Relaxed point defects in Ga2GeTe (I-42d)

Each is one defect in a periodic cell, named by the atoms that it adds and removes. Nearby atoms may have rearranged, and its site needn't be the most stable one. Unless it was free, the lattice is the bulk crystal's, which may come from another functional.

One Te vacancy (Ga24Ge12Te11), relaxed in r2SCAN+rVV10:
47
Lattice="2.9669 -8.9007 -5.941 2.9669 8.9007 -5.941 8.9007 -2.9669 5.941" pbc="T T T"
Ge 5.9 -2.935 -8.807
Te 8.728 -0.079 -8.73
Ga 4.262 1.97 -7.599
Ga 4.383 -4.279 -7.461
Ga 6.807 -1.669 -6.841
Te 5.954 -5.964 -5.953
Ge 3.067 -2.913 -5.943
Ge 8.766 -2.893 -5.902
Te 11.898 -0.022 -5.923
Ge 2.944 3.025 -5.862
Ga 4.723 -1.329 -4.93
Ga 4.248 -7.466 -4.455
Ga 13.689 -4.47 -4.489
Ga 10.11 -1.469 -4.454
Ga 7.744 -4.512 -4.402
Ga 4.197 4.54 -4.394
Ga 7.841 1.646 -4.284
Ge 3.209 -0.108 -3.223
Ge 8.933 -6.039 -2.951
Ge 3.003 -5.929 -3.03
Te 5.943 -3.025 -3.014
Te 11.872 -2.959 -2.994
Te 5.916 2.978 -2.966
Te 11.849 2.967 -2.98
Ge 8.864 5.947 -2.956
Ge 8.857 -0.056 -2.917
Ga 1.637 -1.223 -1.629
Ga 10.398 -10.697 -1.464
Ga 7.396 -7.249 -1.508
Ga 10.411 -4.764 -1.486
Ga 4.435 -4.704 -1.49
Ga 7.326 -1.296 -1.46
Ga 4.419 1.188 -1.527
Ga 10.332 1.263 -1.468
Ga 7.313 4.801 -1.477
Ge 0.117 -0.034 -0.072
Ge 5.953 -5.938 -0.048
Te 2.98 -2.971 0.004
Te 8.892 -2.999 -0.029
Ge 5.879 -0.002 0.014
Te 8.855 3.026 0.003
Ga 10.673 -7.348 1.466
Ga 7.131 -4.435 1.496
Ga 10.671 -1.567 1.462
Ga 7.191 1.43 1.469
Ga 4.63 -1.431 1.573
Te 8.91 -0.107 2.931

One Te vacancy (Ga24Ge12Te11, charge -4), relaxed in r2SCAN+rVV10:
47
Lattice="2.9669 -8.9007 -5.941 2.9669 8.9007 -5.941 8.9007 -2.9669 5.941" pbc="T T T"
Te 8.88 -0.072 -8.879
Ge 5.941 2.901 -8.939
Ge 6.312 -2.775 -8.627
Ga 4.572 -4.129 -7.529
Ga 4.667 1.508 -7.363
Ge 8.49 -2.713 -6.239
Te 5.972 -5.977 -5.999
Ge 3.02 -3.024 -5.974
Te 11.867 -0.055 -5.989
Ge 3.112 2.918 -5.988
Ge 8.936 2.865 -5.945
Te 5.965 5.888 -5.936
Ge 2.985 8.831 -5.91
Ga 5.825 0.069 -5.768
Ga 7.804 -4.397 -4.574
Ga 10.019 -1.679 -4.566
Ga 4.372 -1.488 -4.63
Ga 7.628 1.24 -4.635
Ga 4.284 -7.467 -4.463
Ga 4.092 4.466 -4.353
Ga 13.736 -4.613 -4.34
Ge 8.962 -5.946 -3.053
Ge 3.028 -0.117 -3.061
Ge 8.984 -0.051 -3.051
Te 5.978 2.917 -3.073
Te 5.953 -3.043 -2.992
Te 11.914 -2.99 -3.029
Te 11.891 2.919 -2.989
Ge 8.88 5.901 -2.989
Ga 7.427 -7.183 -1.607
Ga 10.475 -4.759 -1.553
Ga 7.467 -1.261 -1.56
Ga 4.48 1.186 -1.574
Ga 10.41 -10.713 -1.492
Ga 4.49 -4.79 -1.498
Ga 1.532 -1.235 -1.49
Ga 10.42 1.12 -1.484
Ga 7.227 4.813 -1.49
Ge 5.977 -0.025 -0.07
Te 8.921 2.972 -0.086
Te 8.941 -3.023 -0.036
Ga 10.691 -7.481 1.421
Ga 10.726 -1.516 1.441
Ga 7.229 1.464 1.407
Ga 7.146 -4.503 1.462
Ga 4.726 -1.435 1.48
Te 8.948 -0.048 2.932

One Te vacancy (Ga64Ge32Te31, charge +2), relaxed in r2SCAN+rVV10:
127
Lattice="11.8676 11.8676 0 -11.8676 11.8676 0 0 11.8676 11.8819" pbc="T T T"
Ge 0.007 5.93 0.007
Ge 5.927 5.938 0.002
Te -2.965 8.893 0.001
Te 2.965 8.89 0.003
Te 8.893 8.902 0
Ge -0.009 11.871 0.032
Te -2.962 14.842 0.002
Te 2.963 14.84 0.007
Te 8.896 14.828 0
Ge -0.013 17.817 0.011
Ge 5.929 17.803 0.001
Ga -10.639 13.337 1.444
Ga -1.234 22.273 1.442
Ga -1.247 4.454 1.479
Ga -4.722 7.418 1.482
Ga 1.212 7.421 1.494
Ga -7.134 10.378 1.468
Ga -1.236 10.379 1.498
Ga 4.699 10.388 1.488
Ga -4.704 13.351 1.481
Ga 1.226 13.359 1.497
Ga 7.131 13.365 1.469
Ga -7.162 16.323 1.487
Ga -1.216 16.321 1.492
Ga 4.714 16.325 1.487
Ga -4.714 19.286 1.485
Ga 1.253 19.292 1.471
Ge -11.812 14.843 2.942
Ge -0.058 20.763 2.935
Te 2.96 5.932 2.97
Ge -5.927 8.909 2.972
Ge -0.003 8.905 2.976
Ge 5.927 8.9 2.963
Te -8.903 11.87 2.963
Te -2.975 11.869 2.971
Te 2.959 11.864 2.973
Te 8.892 11.866 2.965
Ge -5.926 14.843 2.957
Ge -0.001 14.838 2.974
Ge 5.93 14.838 2.973
Te -2.972 17.797 2.969
Te 2.963 17.802 2.973
Te 8.892 17.802 2.97
Ga 1.663 21.774 4.258
Ga -1.676 25.701 4.261
Ga 1.492 16.046 4.448
Ga 7.402 16.073 4.448
Ga 4.462 19.541 4.448
Ga -1.494 7.687 4.456
Ga -4.443 10.122 4.451
Ga 1.477 10.125 4.457
Ga -7.39 13.61 4.452
Ga -1.483 13.612 4.459
Ga 4.44 13.617 4.451
Ga -10.407 16.099 4.469
Ga -4.448 16.051 4.455
Ga -7.423 19.548 4.456
Ga -1.459 19.495 4.465
Ga -4.48 21.997 4.453
Ge 2.957 8.901 5.937
Te -5.92 11.875 5.934
Te 0.003 11.867 5.941
Te 5.921 11.857 5.938
Ge -2.971 14.837 5.939
Ge 2.964 14.837 5.944
Ge -8.895 14.856 5.902
Te -5.932 17.795 5.933
Te 0.011 17.782 5.947
Te 11.859 17.806 5.95
Ge -2.98 20.743 5.892
Ge 8.895 20.775 5.945
Te 5.931 17.8 5.952
Ge 2.982 20.762 5.986
Ge -3.001 26.714 5.99
Ga -1.745 10.39 7.424
Ga -4.182 13.359 7.432
Ga 1.74 13.352 7.422
Ga -7.673 16.331 7.44
Ga -1.753 16.311 7.431
Ga 4.178 16.321 7.427
Ga -10.125 19.295 7.432
Ga -4.207 19.273 7.433
Ga 1.73 19.261 7.43
Ga 7.677 19.294 7.428
Ga -7.693 22.244 7.427
Ga 4.231 22.278 7.413
Ga -4.248 25.203 7.421
Ga -1.75 28.215 7.435
Ga -1.97 22.07 7.62
Ga 1.954 25.404 7.626
Ge -2.967 11.871 8.91
Ge 2.968 11.874 8.904
Te -0.005 14.832 8.908
Te 5.923 14.841 8.917
Ge -8.905 17.811 8.912
Ge -2.968 17.8 8.91
Ge 2.967 17.803 8.923
Ge 8.894 17.818 8.927
Te -5.941 20.762 8.909
Te -0.01 20.762 8.919
Te 5.925 20.768 8.911
Te 11.862 20.769 8.912
Ge 2.97 23.68 8.945
Ge -2.979 23.799 8.942
Te -0.01 26.704 8.925
Te 5.929 26.7 8.911
Ga -1.492 13.097 10.386
Ga -4.455 16.585 10.4
Ga 1.478 16.569 10.397
Ga -7.415 19.016 10.398
Ga -1.501 19 10.415
Ga 4.451 19.026 10.398
Ga -10.378 22.51 10.382
Ga -4.457 22.49 10.403
Ga 1.461 22.503 10.443
Ga 7.415 22.519 10.389
Ga -7.421 24.952 10.387
Ga -1.47 24.964 10.436
Ga 4.447 24.987 10.407
Ga -4.454 28.452 10.403
Ga 1.491 28.471 10.417
Ga -1.482 30.904 10.399
Ge -0.002 11.872 11.851
Te -8.887 20.774 11.876
Ge 5.921 23.727 11.876
Ge -5.931 23.753 11.871
Te -8.89 26.699 11.879

One Te vacancy (Ga64Ge32Te31, charge +1, atomic moments summing to 0.4 μB), relaxed in r2SCAN+rVV10:
127
Lattice="11.8676 11.8676 0 -11.8676 11.8676 0 0 11.8676 11.8819" pbc="T T T"
Ge -5.936 5.938 0.004
Ge 0.009 5.921 0.018
Ge 5.933 5.94 0.002
Te -8.89 8.907 0.001
Te -2.962 8.89 0.009
Te 2.965 8.892 0.003
Te 8.895 8.911 0.001
Ge -0.004 11.871 0.024
Te -2.957 14.844 0.006
Te 2.965 14.847 0.015
Te 8.898 14.826 0
Ge -0.014 17.827 0.018
Ga -1.239 4.438 1.496
Ga -4.72 7.416 1.497
Ga 1.221 7.419 1.495
Ga -7.136 10.389 1.472
Ga -1.226 10.382 1.499
Ga 4.7 10.384 1.484
Ga -10.639 13.358 1.471
Ga -4.698 13.357 1.488
Ga 1.228 13.353 1.5
Ga 7.142 13.351 1.478
Ga -7.153 16.322 1.486
Ga -1.218 16.324 1.495
Ga 4.722 16.324 1.497
Ga -4.713 19.291 1.487
Ga 1.243 19.306 1.495
Ga -1.237 22.281 1.461
Te 2.974 5.942 2.969
Ge -5.93 8.914 2.977
Ge 0.002 8.902 2.977
Ge 5.934 8.907 2.968
Te -8.899 11.875 2.964
Te -2.97 11.866 2.977
Te 2.964 11.864 2.978
Ge -11.84 14.827 2.98
Ge -5.923 14.843 2.968
Ge 0.001 14.837 2.975
Ge 5.941 14.832 2.977
Te -2.974 17.802 2.976
Te 2.962 17.809 2.98
Te 8.898 17.795 2.979
Ge -0.046 20.792 2.961
Te -2.953 23.754 2.987
Ga 1.601 21.876 4.345
Ga -10.379 16.083 4.449
Ga -4.462 22.013 4.443
Ga -1.483 7.682 4.462
Ga -4.444 10.123 4.463
Ga 1.482 10.123 4.461
Ga -7.405 13.618 4.454
Ga -1.482 13.612 4.461
Ga 4.448 13.616 4.457
Ga 1.487 16.048 4.456
Ga 7.444 16.033 4.455
Ga -4.452 16.058 4.465
Ga -1.471 19.517 4.46
Ga -7.413 19.552 4.46
Ga 4.445 19.559 4.455
Ga -1.469 25.493 4.465
Ge 2.965 8.904 5.942
Te -5.927 11.87 5.943
Te 0.005 11.867 5.943
Ge -8.916 14.831 5.918
Ge -2.969 14.836 5.942
Ge 2.967 14.837 5.945
Te -11.863 17.801 5.946
Te 0.005 17.788 5.944
Te 5.943 17.793 5.932
Ge -2.97 20.771 5.9
Ge 8.9 20.771 5.946
Te -5.937 23.731 5.946
Te -5.937 17.797 5.951
Ge 2.971 20.782 5.994
Ge -2.943 26.687 5.976
Ga -1.742 10.388 7.425
Ga -4.183 13.351 7.429
Ga 1.744 13.352 7.425
Ga -7.692 16.307 7.442
Ga -1.75 16.314 7.432
Ga 4.19 16.327 7.42
Ga -10.123 19.291 7.427
Ga -4.186 19.289 7.436
Ga 1.73 19.272 7.432
Ga 7.678 19.283 7.422
Ga -7.683 22.25 7.43
Ga 4.216 22.272 7.447
Ga -4.215 25.225 7.431
Ga 1.743 25.238 7.423
Ga -1.736 28.194 7.446
Ga -1.901 22.14 7.566
Te -0.004 8.901 8.91
Ge -2.963 11.868 8.912
Ge 2.97 11.872 8.91
Te -0.004 14.833 8.909
Te 5.926 14.847 8.916
Ge -8.905 17.807 8.914
Ge -2.961 17.805 8.915
Ge 2.969 17.803 8.916
Ge 8.905 17.813 8.918
Te -5.932 20.769 8.917
Te -0.009 20.772 8.917
Te 5.934 20.765 8.913
Ge 2.933 23.726 8.903
Ge -2.971 23.794 8.945
Te 0.008 26.7 8.915
Te 5.928 26.7 8.911
Ga -1.485 13.093 10.391
Ga -4.452 16.585 10.401
Ga 1.483 16.573 10.397
Ga -7.415 19.018 10.398
Ga -1.484 19.004 10.416
Ga 4.45 19.025 10.398
Ga -10.384 22.513 10.388
Ga -4.444 22.499 10.409
Ga 1.475 22.517 10.424
Ga 7.412 22.52 10.391
Ga -7.415 24.958 10.389
Ga -1.458 24.975 10.422
Ga 4.425 24.991 10.391
Ga -4.446 28.456 10.4
Ga 1.485 28.474 10.419
Ga -1.486 30.907 10.401
Ge 0.004 11.88 11.87
Ge 5.909 23.733 11.869
Ge -5.924 23.756 11.875
Te -8.886 26.7 11.878
